Relaxed point defects in TiSn3O8 (P2/c)

Each is one defect in a periodic cell, named by the atoms that it adds and removes. Nearby atoms may have rearranged, and its site needn't be the most stable one. Unless it was free, the lattice is the bulk crystal's, which may come from another functional.

One interstitial H atom (HO64Sn24Ti8, charge -1), relaxed in r2SCAN+rVV10:
97
Lattice="-9.3517 -5.6688 -0.0027 9.3517 -5.6688 0.0027 -0.0867 -5.6688 10.2768" pbc="T T T"
O 3.415 -9.077 0.36
O -5.78 -6.262 0.378
O -1.018 -6.253 0.426
O 8.344 -6.276 0.35
O 3.581 -6.25 0.394
O 3.384 -3.421 0.385
O -1.233 -9.216 0.542
O -1.209 -3.516 0.493
Ti 0.02 -10.432 1.264
Sn -2.291 -7.553 1.313
Sn -7.081 -7.543 1.256
Sn 2.292 -7.537 1.264
Sn 7.075 -7.53 1.296
Ti -0.002 -4.777 1.296
Sn -4.683 -4.712 1.263
Sn 4.668 -4.69 1.302
O 1.225 -9.178 2.063
O 1.193 -3.506 2.085
O -3.42 -9.076 2.222
O -8.334 -6.255 2.169
O -3.582 -6.253 2.18
O 1.026 -6.276 2.207
O 5.777 -6.25 2.185
O -3.421 -3.406 2.164
O 3.556 -10.764 2.945
O -1.023 -10.688 2.866
O -5.985 -7.93 2.948
O 3.417 -7.933 2.936
O -1.027 -5.073 2.927
O 8.122 -7.817 3.048
O 3.542 -5.091 2.967
O -1.225 -7.823 3.065
Ti -0.042 -12.174 3.823
Sn 2.288 -9.459 3.819
Sn -2.329 -3.81 3.831
Sn 2.238 -3.796 3.835
Sn -2.283 -9.479 3.892
Sn -4.708 -6.651 3.857
Ti -0.017 -6.569 3.853
Sn 4.666 -6.64 3.87
O -8.222 -7.811 4.638
O 1.21 -7.833 4.621
O -3.641 -10.717 4.737
O -3.626 -5.094 4.729
O 1.05 -10.723 4.764
O -3.433 -7.93 4.765
O 5.959 -7.923 4.772
O 1.018 -5.096 4.772
O -1.148 -11.653 5.25
O 3.533 -11.926 5.545
O 8.062 -9.455 5.544
O -6.015 -9.07 5.515
O 3.394 -9.065 5.506
O -1.005 -6.368 5.5
O 3.532 -6.259 5.537
O -1.239 -9.13 5.639
Sn 2.197 -13.201 6.388
Ti -0.055 -10.452 6.376
Sn -4.737 -10.361 6.424
Sn 4.65 -10.352 6.429
Sn 2.233 -7.556 6.394
Sn -2.332 -7.544 6.449
Ti -0.059 -4.811 6.399
H -0.591 -13.309 6.527
Sn -2.261 -13.174 6.452
O -8.216 -9.194 7.204
O 1.169 -9.194 7.196
O 0.898 -11.959 7.315
O -3.627 -11.931 7.301
O -3.463 -9.074 7.333
O 5.94 -9.067 7.34
O -3.614 -6.243 7.324
O 0.97 -6.311 7.352
O -1.093 -10.735 8.046
O 3.325 -13.592 8.066
O -5.841 -10.754 8.103
O 3.51 -10.752 8.099
O 8.274 -10.733 8.077
O 3.344 -7.945 8.08
O -1.278 -7.82 8.209
O -1.322 -13.475 8.554
Sn -4.735 -12.329 8.982
Sn 4.597 -12.319 8.99
Ti -0.104 -12.231 9.04
Sn -7.149 -9.452 8.954
Sn -2.34 -9.47 9.009
Sn 2.199 -9.465 8.967
Sn 6.99 -9.495 9.05
Ti -0.066 -6.555 8.978
O 1.162 -13.473 9.791
O 1.134 -7.817 9.778
O -3.634 -10.771 9.874
O 5.699 -10.779 9.904
O -8.405 -10.721 9.888
O 0.938 -10.708 9.933
O -3.478 -7.936 9.893
O -3.544 -13.644 9.955

One interstitial H atom (HO128Sn48Ti16, charge +1), loosely relaxed in r2SCAN+rVV10:
193
Lattice="9.265 0 10.2795 9.4385 0 -10.274 9.3517 11.3376 0.0027" pbc="T T T"
Ti 9.32 0.719 -9.074
Sn 11.722 3.849 -9.024
Sn 14.103 6.639 -8.989
Sn 16.464 9.423 -8.952
O 10.464 2.245 -8.115
O 15.188 5.076 -8.096
O 15.364 7.913 -8.057
O 19.784 10.736 -8.08
H 9.629 2.739 -7.758
O 8.385 0.598 -7.364
O 12.786 3.4 -7.333
O 12.972 6.24 -7.319
O 17.553 9.187 -7.208
Sn 11.709 1.875 -6.396
Sn 14.075 4.692 -6.416
Sn 16.48 7.532 -6.378
Ti 18.75 10.441 -6.406
O 10.618 3.537 -5.623
O 19.958 9.194 -5.63
O 5.828 0.583 -5.519
O 10.402 0.624 -5.509
O 15.348 3.405 -5.51
O 15.178 6.245 -5.522
O 10.424 6.3 -5.485
O 15.356 9.077 -5.507
O 17.728 5.056 -4.768
O 12.796 7.926 -4.761
O 17.728 10.725 -4.774
O 12.802 2.277 -4.736
O 12.957 5.088 -4.742
O 22.3 10.765 -4.742
O 8.185 2.146 -4.64
O 17.535 7.818 -4.628
Sn 11.665 3.81 -3.854
Sn 11.68 9.456 -3.882
Sn 21.014 9.464 -3.866
Ti 9.388 0.89 -3.84
Sn 4.701 0.973 -3.842
Sn 14.062 0.969 -3.841
Sn 7.107 3.791 -3.829
Sn 16.45 3.798 -3.828
Ti 9.373 6.577 -3.82
Sn 14.063 6.637 -3.845
Ti 18.739 6.554 -3.846
Sn 16.45 9.467 -3.82
O 10.59 2.149 -3.059
O 10.587 7.823 -3.054
O 19.94 7.813 -3.058
O 15.16 5.084 -2.952
O 15.154 10.758 -2.951
O 24.51 10.754 -2.951
O 5.975 2.266 -2.944
O 15.332 2.261 -2.942
O 10.383 5.065 -2.923
O 19.744 5.052 -2.92
O 15.329 7.931 -2.938
O 19.739 10.725 -2.928
O 3.578 0.586 -2.165
O 8.352 0.617 -2.205
O 12.937 0.582 -2.171
O 12.766 3.41 -2.179
O 12.938 6.246 -2.172
O 8.351 6.287 -2.198
O 17.708 6.284 -2.195
O 12.765 9.073 -2.189
O 22.118 9.076 -2.188
O 8.154 3.524 -2.067
O 17.51 3.519 -2.069
O 17.508 9.194 -2.066
Sn 7.076 1.873 -1.258
Sn 11.646 1.872 -1.298
Sn 16.431 1.868 -1.267
Sn 14.044 4.693 -1.275
Ti 9.36 4.775 -1.271
Ti 18.705 4.783 -1.282
Sn 11.65 7.534 -1.298
Sn 16.43 7.545 -1.257
Sn 20.998 7.541 -1.302
Sn 14.035 10.363 -1.277
Sn 23.384 10.366 -1.276
Ti 18.711 10.45 -1.275
O 10.565 3.522 -0.489
O 19.907 3.522 -0.473
O 10.561 9.191 -0.498
O 19.916 9.19 -0.49
O 1.007 0.598 -0.362
O 5.773 0.589 -0.388
O 10.366 0.615 -0.358
O 15.138 0.58 -0.387
O 5.939 3.397 -0.367
O 15.314 3.401 -0.368
O 5.789 6.246 -0.388
O 15.142 6.249 -0.385
O 10.365 6.284 -0.358
O 19.724 6.28 -0.35
O 15.309 9.078 -0.367
O 24.648 9.067 -0.369
O 26.994 10.674 0.343
O 3.313 2.231 0.437
O 12.747 2.263 0.383
O 17.691 5.048 0.377
O 8.33 5.051 0.368
O 12.922 5.085 0.4
O 22.281 5.097 0.379
O 12.747 7.929 0.381
O 22.095 7.929 0.385
O 17.681 10.726 0.37
O 12.913 10.752 0.397
O 22.269 10.757 0.401
O 8.131 2.146 0.5
O 17.482 2.114 0.502
O 8.126 7.806 0.5
O 17.487 7.814 0.504
Ti 9.34 0.892 1.29
Sn 4.659 0.971 1.289
Sn 14.019 0.976 1.29
Sn 7.053 3.793 1.31
Sn 11.623 3.796 1.269
Sn 16.415 3.789 1.312
Ti 9.339 6.551 1.291
Sn 14.021 6.638 1.289
Ti 18.692 6.564 1.284
Sn 11.622 9.46 1.264
Sn 16.406 9.47 1.316
Sn 20.971 9.47 1.266
O 10.545 2.147 2.079
O 10.54 7.817 2.076
O 19.892 7.816 2.083
O 5.923 2.262 2.198
O 15.299 2.263 2.207
O 10.347 5.055 2.212
O 15.132 5.082 2.189
O 19.706 5.065 2.227
O 15.286 7.931 2.197
O 19.697 10.725 2.214
O 15.103 10.757 2.187
O 24.469 10.752 2.186
O 8.308 0.613 2.935
O 12.727 3.407 2.95
O 8.31 6.281 2.937
O 17.659 6.271 2.947
O 12.717 9.078 2.95
O 22.08 9.08 2.947
O 3.513 0.589 2.955
O 12.902 0.587 2.968
O 17.592 3.446 3.019
O 12.899 6.251 2.963
O 8.11 3.521 3.068
O 17.465 9.191 3.071
Sn 11.604 1.875 3.836
Sn 11.599 7.537 3.831
Sn 20.965 7.554 3.832
Sn 7.032 1.871 3.876
Sn 16.393 1.859 3.889
Sn 13.995 4.697 3.858
Ti 9.317 4.776 3.858
Ti 18.703 4.863 3.912
Sn 16.384 7.545 3.879
Sn 13.983 10.365 3.861
Sn 23.348 10.368 3.864
Ti 18.669 10.45 3.859
O 10.523 3.522 4.65
O 19.878 9.192 4.648
O 5.729 0.585 4.745
O 15.307 3.427 4.739
O 15.091 6.256 4.749
O 10.325 0.617 4.778
O 10.325 6.282 4.78
O 15.258 9.077 4.765
O 12.709 2.267 5.518
O 12.878 5.082 5.537
O 17.641 5.062 5.509
O 12.698 7.935 5.513
O 17.641 10.724 5.508
O 22.226 10.758 5.538
O 8.088 2.148 5.634
O 17.444 7.815 5.639
Ti 9.292 0.898 6.414
Sn 11.58 3.795 6.408
Sn 13.971 6.647 6.422
Sn 16.357 9.467 6.441
O 10.497 2.145 7.219
O 15.081 5.09 7.31
O 15.243 7.933 7.334
O 19.662 10.716 7.337
O 8.273 0.604 8.069
O 12.675 3.405 8.101
O 12.856 6.253 8.1
O 17.424 9.178 8.194
Ti 18.645 10.421 8.937
Sn 11.542 1.876 8.981
Sn 13.964 4.698 8.979
Sn 16.336 7.54 9.021

One interstitial H atom (HO64Sn24Ti8, charge +1), loosely relaxed in HSE06:
97
Lattice="-9.3517 -5.6688 -0.0027 9.3517 -5.6688 0.0027 -0.0867 -5.6688 10.2768" pbc="T T T"
O 8.301 -6.33 0.342
O 3.313 -9.109 0.442
O -5.78 -6.264 0.389
O -1.001 -6.293 0.363
O 3.596 -6.244 0.375
O 3.388 -3.417 0.374
O -1.223 -9.229 0.484
O -1.227 -3.538 0.491
Ti -0.123 -10.618 1.188
Sn 2.295 -7.48 1.247
Sn 7.023 -7.586 1.313
Sn -7.077 -7.548 1.251
Sn -2.28 -7.547 1.303
Ti -0.006 -4.773 1.273
Sn -4.693 -4.713 1.279
Sn 4.683 -4.688 1.274
O 1.196 -3.524 2.07
O -3.389 -9.082 2.185
O 1.031 -9.087 2.16
O -8.364 -6.28 2.172
O -3.585 -6.266 2.173
O 1.005 -6.268 2.211
O 5.753 -6.268 2.165
O -3.426 -3.43 2.195
H 0.21 -8.601 2.51
O -1.044 -10.74 2.907
O -5.98 -7.914 2.937
O 3.348 -7.919 2.944
O -1.033 -5.056 2.94
O 3.559 -5.073 2.95
O 3.528 -10.741 2.955
O -1.102 -7.889 3.001
O 8.115 -7.813 3.056
Sn -4.705 -6.636 3.847
Sn 2.27 -3.777 3.821
Ti -0.032 -12.235 3.856
Sn -2.303 -9.478 3.87
Sn 2.279 -9.457 3.868
Sn 4.644 -6.629 3.852
Ti 0.009 -6.474 3.901
Sn -2.313 -3.793 3.874
O -8.17 -7.8 4.635
O 1.191 -7.79 4.647
O -3.616 -10.74 4.739
O -3.383 -7.902 4.715
O 5.93 -7.913 4.75
O -3.616 -5.072 4.731
O 0.968 -10.707 4.756
O 0.983 -5.029 4.775
O -1.046 -11.956 5.489
O 3.54 -11.929 5.529
O -6.003 -9.077 5.513
O 3.368 -9.077 5.529
O -1.046 -6.279 5.497
O 3.531 -6.254 5.53
O -1.249 -9.202 5.624
O 8.097 -9.19 5.634
Sn -2.34 -13.194 6.437
Sn 2.239 -13.208 6.403
Sn -4.734 -10.366 6.422
Ti -0.043 -10.444 6.422
Sn 4.64 -10.373 6.42
Sn -2.328 -7.554 6.424
Sn 2.249 -7.545 6.402
Ti -0.069 -4.74 6.442
O -8.199 -9.194 7.215
O 1.164 -9.197 7.206
O 0.951 -11.956 7.337
O -3.64 -11.922 7.311
O -3.446 -9.082 7.311
O 5.911 -9.078 7.314
O -3.619 -6.264 7.295
O 0.952 -6.293 7.33
O 3.321 -13.588 8.1
O -5.85 -10.737 8.107
O -1.069 -10.714 8.066
O 3.522 -10.746 8.092
O 8.284 -10.714 8.067
O 3.324 -7.918 8.093
O -1.278 -13.47 8.192
O -1.277 -7.814 8.186
Ti -0.042 -6.592 8.919
Sn -4.749 -12.303 8.99
Sn 4.619 -12.301 8.973
Ti -0.075 -12.226 8.985
Sn -7.151 -9.454 8.98
Sn -2.362 -9.469 9.001
Sn 2.219 -9.473 8.963
Sn 6.993 -9.448 9.002
O 1.132 -13.468 9.792
O 1.128 -7.809 9.767
O -3.465 -13.583 9.893
O -8.438 -10.733 9.905
O -3.668 -10.737 9.878
O 0.929 -10.713 9.912
O 5.706 -10.742 9.87
O -3.484 -7.934 9.887

One interstitial H atom (HO64Sn24Ti8, atomic moments summing to 0.9 μB), loosely relaxed in HSE06:
97
Lattice="-9.3517 -5.6688 -0.0027 9.3517 -5.6688 0.0027 -0.0867 -5.6688 10.2768" pbc="T T T"
O 8.277 -6.381 0.287
O 3.312 -9.112 0.441
O -5.776 -6.264 0.392
O -1.002 -6.291 0.362
O 3.591 -6.246 0.379
O 3.392 -3.421 0.377
O -1.244 -9.191 0.451
O -1.233 -3.554 0.49
Ti -0.067 -10.578 1.187
Sn -7.076 -7.55 1.253
Sn -2.277 -7.563 1.288
Sn 7.033 -7.576 1.304
Sn 2.294 -7.487 1.254
Ti -0.007 -4.773 1.267
Sn -4.686 -4.713 1.273
Sn 4.683 -4.689 1.281
O 1.199 -3.53 2.066
O -3.392 -9.084 2.195
O 1.062 -9.056 2.195
O -8.346 -6.296 2.192
O -3.578 -6.27 2.167
O 1.005 -6.268 2.207
O 5.746 -6.271 2.163
O -3.424 -3.429 2.19
H 0.229 -8.594 2.541
O -5.968 -7.916 2.935
O -1.036 -5.061 2.932
O -1.063 -10.773 3.008
O 3.537 -10.733 2.957
O -1.111 -7.885 3.003
O 3.361 -7.917 2.951
O 3.553 -5.067 2.957
O 8.113 -7.827 3.051
Ti -0.057 -12.202 3.83
Sn -4.698 -6.634 3.841
Sn 2.257 -3.765 3.824
Sn -2.296 -9.474 3.88
Sn 2.286 -9.454 3.882
Sn 4.647 -6.624 3.855
Ti 0.007 -6.47 3.898
Sn -2.304 -3.789 3.87
O -8.166 -7.802 4.632
O 1.191 -7.787 4.648
O -3.62 -10.736 4.741
O -3.381 -7.898 4.724
O 5.931 -7.91 4.749
O -3.619 -5.064 4.726
O 0.991 -10.708 4.782
O 0.982 -5.033 4.765
O -1.035 -11.962 5.515
O 3.544 -11.927 5.525
O -5.997 -9.074 5.51
O 3.373 -9.067 5.539
O -1.063 -6.275 5.475
O 3.528 -6.257 5.531
O -1.245 -9.202 5.636
O 8.09 -9.2 5.631
Sn -2.329 -13.203 6.436
Sn 2.223 -13.203 6.385
Ti -0.042 -10.451 6.424
Sn -4.731 -10.367 6.417
Sn 4.639 -10.373 6.422
Sn -2.314 -7.552 6.435
Sn 2.229 -7.535 6.411
Ti -0.065 -4.762 6.458
O -8.2 -9.187 7.195
O 1.168 -9.203 7.208
O -3.637 -11.928 7.303
O -3.452 -9.082 7.306
O 5.904 -9.077 7.316
O -3.627 -6.267 7.292
O 0.927 -6.293 7.299
O 0.96 -11.954 7.352
O 8.257 -10.715 8.047
O 3.317 -13.582 8.087
O -5.838 -10.732 8.096
O -1.068 -10.719 8.072
O 3.518 -10.742 8.093
O 3.32 -7.911 8.094
O -1.278 -13.467 8.19
O -1.281 -7.824 8.175
Sn -4.75 -12.296 8.985
Sn 4.614 -12.3 8.974
Ti -0.078 -12.229 8.988
Sn -2.352 -9.456 8.992
Sn 2.213 -9.466 8.966
Sn -7.147 -9.449 8.961
Sn 6.989 -9.446 9.005
Ti -0.055 -6.562 8.993
O 1.135 -13.468 9.796
O -8.402 -10.759 9.789
O 1.134 -7.825 9.776
O -3.485 -13.577 9.885
O -3.665 -10.73 9.868
O 0.933 -10.717 9.913
O 5.69 -10.74 9.867
O -3.509 -7.948 9.888

One interstitial H atom (HO64Sn24Ti8, charge -1), loosely relaxed in HSE06:
97
Lattice="-9.3517 -5.6688 -0.0027 9.3517 -5.6688 0.0027 -0.0867 -5.6688 10.2768" pbc="T T T"
O 8.352 -6.285 0.348
O 3.408 -9.086 0.364
O -5.779 -6.265 0.392
O -1.009 -6.259 0.434
O 3.593 -6.26 0.4
O 3.38 -3.425 0.389
O -1.211 -3.525 0.491
O -1.237 -9.228 0.55
Ti 0.022 -10.433 1.265
Sn -2.288 -7.552 1.314
Sn -7.087 -7.546 1.258
Sn 2.291 -7.541 1.26
Sn 7.081 -7.533 1.294
Ti 0 -4.78 1.292
Sn -4.683 -4.711 1.268
Sn 4.671 -4.692 1.298
O 1.232 -9.185 2.062
O 1.198 -3.514 2.085
O -3.409 -9.087 2.216
O -8.34 -6.26 2.164
O -3.591 -6.263 2.176
O 1.025 -6.285 2.204
O 5.772 -6.259 2.179
O -3.408 -3.416 2.159
O -1.01 -10.677 2.87
O 3.407 -7.918 2.941
O -1.017 -5.071 2.921
O 3.568 -10.747 2.953
O -5.995 -7.915 2.956
O 8.116 -7.806 3.049
O 3.556 -5.071 2.971
O -1.227 -7.815 3.066
Ti -0.039 -12.169 3.829
Sn 2.289 -9.451 3.82
Ti -0.011 -6.573 3.85
Sn -2.319 -3.811 3.824
Sn 2.234 -3.79 3.834
Sn -2.281 -9.475 3.89
Sn -4.708 -6.643 3.858
Sn 4.662 -6.627 3.862
O -8.218 -7.803 4.643
O 1.219 -7.823 4.623
O -3.634 -10.72 4.744
O -3.632 -5.078 4.725
O 1.054 -10.707 4.761
O -3.426 -7.921 4.759
O 5.955 -7.918 4.758
O 1.018 -5.095 4.763
O -1.111 -11.657 5.246
O 3.539 -11.938 5.548
O -6.022 -9.079 5.515
O 3.389 -9.076 5.516
O -0.997 -6.383 5.494
O 3.547 -6.274 5.544
O -1.27 -3.815 5.522
O -1.243 -9.144 5.637
Sn -2.33 -13.166 6.445
Sn 2.196 -13.207 6.389
Ti -0.051 -10.457 6.373
Sn -4.746 -10.36 6.425
Sn 4.647 -10.365 6.429
Sn -2.329 -7.552 6.446
Sn 2.234 -7.562 6.399
Ti -0.062 -4.815 6.389
H -0.692 -13.323 6.545
O -8.215 -9.197 7.199
O 1.177 -9.203 7.197
O 0.885 -11.975 7.302
O -3.649 -11.932 7.313
O -3.454 -9.089 7.326
O 5.948 -9.08 7.337
O -3.625 -6.26 7.314
O 0.964 -6.323 7.348
O -1.088 -10.731 8.047
O 3.317 -13.581 8.072
O -5.838 -10.739 8.109
O 3.521 -10.74 8.107
O 3.337 -7.931 8.091
O -1.073 -5.061 8.072
O -1.281 -7.813 8.207
O -1.291 -13.481 8.588
Sn -4.749 -12.317 8.999
Sn 4.599 -12.313 8.991
Ti -0.109 -12.238 9.038
Sn -2.338 -9.468 9.008
Sn 2.197 -9.462 8.969
Sn -7.156 -9.445 8.954
Ti -0.066 -6.555 8.973
Sn 7 -9.495 9.053
O 1.172 -13.463 9.793
O 1.14 -7.806 9.777
O -3.528 -13.624 9.945
O -3.644 -10.757 9.873
O 5.693 -10.763 9.896
O -8.414 -10.712 9.881
O 0.934 -10.698 9.935
O -3.466 -7.923 9.887
